Relaxed surfaces of Bi3ScS6 (R-3)

Miller indices refer to the conventional cell with roughly a = 11.8 Å, c = 13.4 Å. A slab's termination, or an adsorbate's site, needn't be the most stable one. Unless it was free, the lattice is the bulk crystal's, which may come from another functional.

A (11-20) slab (12 Bi, 24 S and 4 Sc atoms), relaxed in r2SCAN+rVV10:
40
Lattice="8.061 0 0 -0.9774 11.0058 0 0 0 26.3468" pbc="T T F"
Bi 1.649 2.245 7.71
S 2.509 4.501 8.138
S 6.703 9.405 8.187
Bi 4.152 9.933 8.613
S 7.407 2.106 8.854
S 2.982 7.762 8.999
S 2.587 0.538 9.427
Bi 0.003 7.301 9.414
S 6.008 5.643 9.653
Sc -0.798 11 10.127
Sc 3.508 5.557 10.189
S 4.79 10.878 10.939
Bi 7.105 3.718 11.103
S 1.145 5.44 11.264
S -0.226 8.842 11.454
S 4.251 3.45 11.55
Bi 3.184 1.057 12.215
S 0.605 1.344 12.32
S 3.911 6.81 12.458
Bi 5.185 9.149 13.046
Bi 1.41 7.36 13.301
S 2.684 9.699 13.889
S 6.967 4.159 14.027
Bi 4.388 4.446 14.131
S 3.321 2.053 14.796
S 6.821 7.666 14.893
S 6.427 0.063 15.083
Bi 0.467 1.785 15.244
S 1.805 5.631 15.408
Sc 7.393 5.509 16.22
Sc 3.087 10.952 16.158
S 0.587 10.866 16.694
S 4.986 4.965 16.92
Bi 6.592 9.208 16.933
S 3.613 8.747 17.348
S 0.165 3.397 17.493
Bi 2.443 6.576 17.734
S 5.064 1.002 18.208
S -0.108 7.104 18.159
Bi 5.924 3.258 18.636

A (21-34) slab (30 Bi, 60 S and 10 Sc atoms), relaxed in r2SCAN+rVV10:
100
Lattice="8.061 0 0 0.9774 25.9323 0 0 0 25.9356" pbc="T T F"
S 0.675 7.631 7.58
S 2.595 10.802 7.635
Bi 5.043 11.514 7.634
Bi 8.293 15.834 7.654
S 6.577 3.461 7.77
S 8.126 13.331 7.834
S 5.547 20.921 7.798
S 2.811 16.132 7.931
S 7.526 23.848 7.932
S 3.767 0.589 7.987
Bi 5.018 23.556 8.03
S 3.635 5.926 8.13
Sc 2.984 8.336 8.303
Bi 3.171 19.415 8.288
Bi 1.004 5.079 8.374
Sc 7.858 21.431 8.402
S 8.546 18.942 8.463
S 2.333 21.888 8.511
Bi 6.303 0.97 8.551
S 5.372 9.25 8.73
Bi 4.981 4.369 9.793
S 4.987 12.953 9.78
S 7.019 16.061 9.887
Bi 7.657 8.472 10.03
S 1.626 25.858 10.125
S 2.367 3.295 10.215
Sc 7.475 13.581 10.198
Bi 3.937 15.56 10.19
Sc 3.051 0.769 10.38
S 7.488 5.758 10.401
S 4.148 18.55 10.491
Bi 2.545 11.273 10.571
S 4.657 24.061 10.632
S 2.33 8.539 10.656
Bi 7.259 18.799 10.84
S 8.001 11.184 10.86
S 7.767 21.431 10.864
S 5.476 1.547 10.96
S 1.869 14.078 11.034
Bi 1.956 23.121 10.99
S 4.644 5.484 12.409
Bi 7.685 0.645 12.497
S 1.123 18.16 12.514
S 6.502 8.416 12.609
Bi 5.794 22.461 12.607
S 6.884 13.868 12.81
S 3.174 21.484 12.779
S 2.407 0.924 12.922
Bi 2.263 3.887 12.933
Sc 7.084 5.96 12.968
Bi 3.843 8.033 13.003
S 3.7 10.995 13.013
Sc 3.542 18.926 12.968
S 8.261 23.984 13.126
S 3.91 16.368 13.157
S 7.666 3.504 13.326
Bi 1.29 15.391 13.329
Bi 6.482 11.275 13.439
S 5.961 19.692 13.421
S 1.462 6.435 13.527
Bi 5.127 14.731 14.946
S 5.215 23.774 14.902
S 0.63 10.373 14.976
S 6.166 0.736 15.076
S 7.378 16.421 15.072
Bi 7.886 19.052 15.095
S 3.776 3.381 15.28
S 2.427 13.791 15.304
Bi 3.561 0.647 15.365
S 2.935 19.302 15.445
S 6.679 6.162 15.535
Sc 3.055 11.15 15.555
S 3.739 8.625 15.72
Bi 3.147 22.292 15.746
Sc 7.67 24.271 15.738
S 5.458 11.994 15.811
Bi 6.51 3.448 15.906
S 8.125 21.791 16.049
Bi 1.125 7.551 16.142
S 2.096 24.899 16.156
S 0.734 2.669 17.205
Bi 7.865 10.95 17.385
S 4.751 15.964 17.424
Sc 7.287 16.42 17.534
S 6.599 18.91 17.473
Sc 3.123 3.583 17.633
Bi 5.102 6.841 17.562
Bi 3.913 18.437 17.648
S 2.471 5.994 17.806
S 2.339 11.33 17.948
Bi 2.066 14.296 17.905
S 7.619 14.004 18.004
S 4.272 21.72 18.004
S 1.536 16.931 18.138
S 7.019 24.521 18.101
S 7.591 8.458 18.166
Bi 1.063 0.405 18.302
S 3.511 1.118 18.3
Bi 6.852 22.018 18.282
S 5.431 4.289 18.356

A (10-11) slab (12 Bi, 24 S and 4 Sc atoms), relaxed in r2SCAN+rVV10 with the first 17 atoms held:
40
Lattice="8.061 0 0 -0.4887 8.0462 0 0 0 30.1449" pbc="T T F"
S 1.962 0.185 11.88
Sc 7.084 7.527 12.202
S 4.633 6.822 12.525
Bi 5.197 4.208 12.739
S 7.057 1.905 12.885
S 2.567 3.922 13.785
Bi 2.221 6.857 14.248
S -0.423 7.044 14.665
Bi 6.71 1.319 15.479
S 3.759 0.846 15.617
S 5.49 3.879 15.698
Sc 3.053 3.244 16.217
S 0.617 2.609 16.736
S 2.348 5.642 16.817
Bi 7.458 5.17 16.954
S 6.04 7.49 17.768
Bi 3.397 7.678 18.186
Bi 6.577 1.651 7.545
S 4.022 1.132 7.557
S 5.87 4.094 7.764
Sc 3.567 3.43 8.535
S 1.022 2.925 8.626
Bi 0.115 5.34 8.875
S 2.792 5.765 8.987
S 6.926 0.038 9.619
Bi 3.766 7.959 10.125
S 4.103 2.741 10.793
S 7.631 5.142 11.385
Bi 1.372 2.755 11.732
S 3.595 2.565 18.599
S 6.941 4.512 19.425
Bi 0.48 2.342 19.868
S 0.905 7.525 19.958
S 4.07 6.266 20.433
Sc 6.518 7.03 20.431
Bi 4.564 3.678 20.671
S 6.531 1.373 21.106
S 1.885 3.626 21.751
Bi 1.339 6.177 22.153
S 6.962 5.92 22.593

A (10-10) slab (24 Bi, 48 S and 8 Sc atoms), relaxed in r2SCAN+rVV10:
80
Lattice="11.7405 0 0 0 13.0884 0 0 0 30.467" pbc="T T F"
Bi 6.859 10.35 7.833
Bi 4.359 2.717 8.067
S 6.665 1.556 8.159
S 7.018 7.98 8.409
S 4.572 5.098 8.471
S 4.571 11.375 8.472
S 8.025 11.668 9.763
Bi 8.514 2.56 9.945
Sc 5.814 12.982 9.982
S 8.012 4.986 10.14
Sc 5.888 6.496 10.092
S 3.888 1.596 10.371
S 3.752 7.904 10.462
Bi 3.083 10.416 10.753
Bi 1.093 1.764 11.109
S 0.673 5.79 11.481
Bi 9.775 6.904 11.504
S 0.893 12.417 11.534
S 7.141 1.346 11.786
S 10.379 9.497 11.937
S 10.463 2.687 12.046
S 7.176 7.852 11.972
S 5.016 11.567 12.004
S 4.981 5.194 12.215
Bi 7.936 10.439 12.215
Bi 2.707 6.933 12.731
Bi 5.006 2.604 12.924
S 2.059 2.851 13.247
S 2.113 9.572 13.183
Sc 11.716 4.454 13.518
Sc 0.008 11.01 13.484
S 9.643 5.858 13.838
S 9.562 12.304 13.793
Bi 8.966 1.78 14.202
Bi 6.607 6.165 14.193
Bi 4.02 11.333 14.677
S 6.595 3.497 14.913
S 6.616 10.254 14.949
S 4.526 0.796 15.173
S 1.339 5.769 15.179
S 4.531 7.319 15.288
S 1.344 12.293 15.294
S 10.994 2.835 15.518
S 11.016 9.591 15.554
Bi 1.85 1.756 15.79
Bi 11.004 6.924 16.274
Bi 8.645 11.308 16.265
S 7.968 7.231 16.629
S 8.048 0.784 16.674
Sc 5.895 8.634 16.949
Sc 5.862 2.079 16.983
S 3.811 10.238 17.22
S 3.757 3.516 17.284
Bi 0.864 10.484 17.543
Bi 3.163 6.155 17.736
Bi 9.675 2.649 18.252
S 0.889 7.895 18.252
S 7.147 10.401 18.421
S 0.854 1.522 18.463
S 7.232 3.592 18.53
S 10.435 5.237 18.495
S 10.47 11.743 18.681
S 4.977 0.672 18.933
Bi 7.836 6.184 18.963
S 5.197 7.298 18.986
Bi 4.778 11.325 19.358
Bi 2.788 2.672 19.714
S 2.119 5.184 20.005
S 1.982 11.493 20.096
S 9.599 8.103 20.327
Sc 11.723 6.593 20.375
Sc 0.057 0.106 20.485
Bi 9.097 10.529 20.522
S 9.586 1.421 20.704
S 1.299 1.713 21.995
S 1.298 7.991 21.996
S 10.592 5.108 22.058
S 10.946 11.533 22.308
Bi 1.511 10.371 22.4
Bi 10.752 2.738 22.634
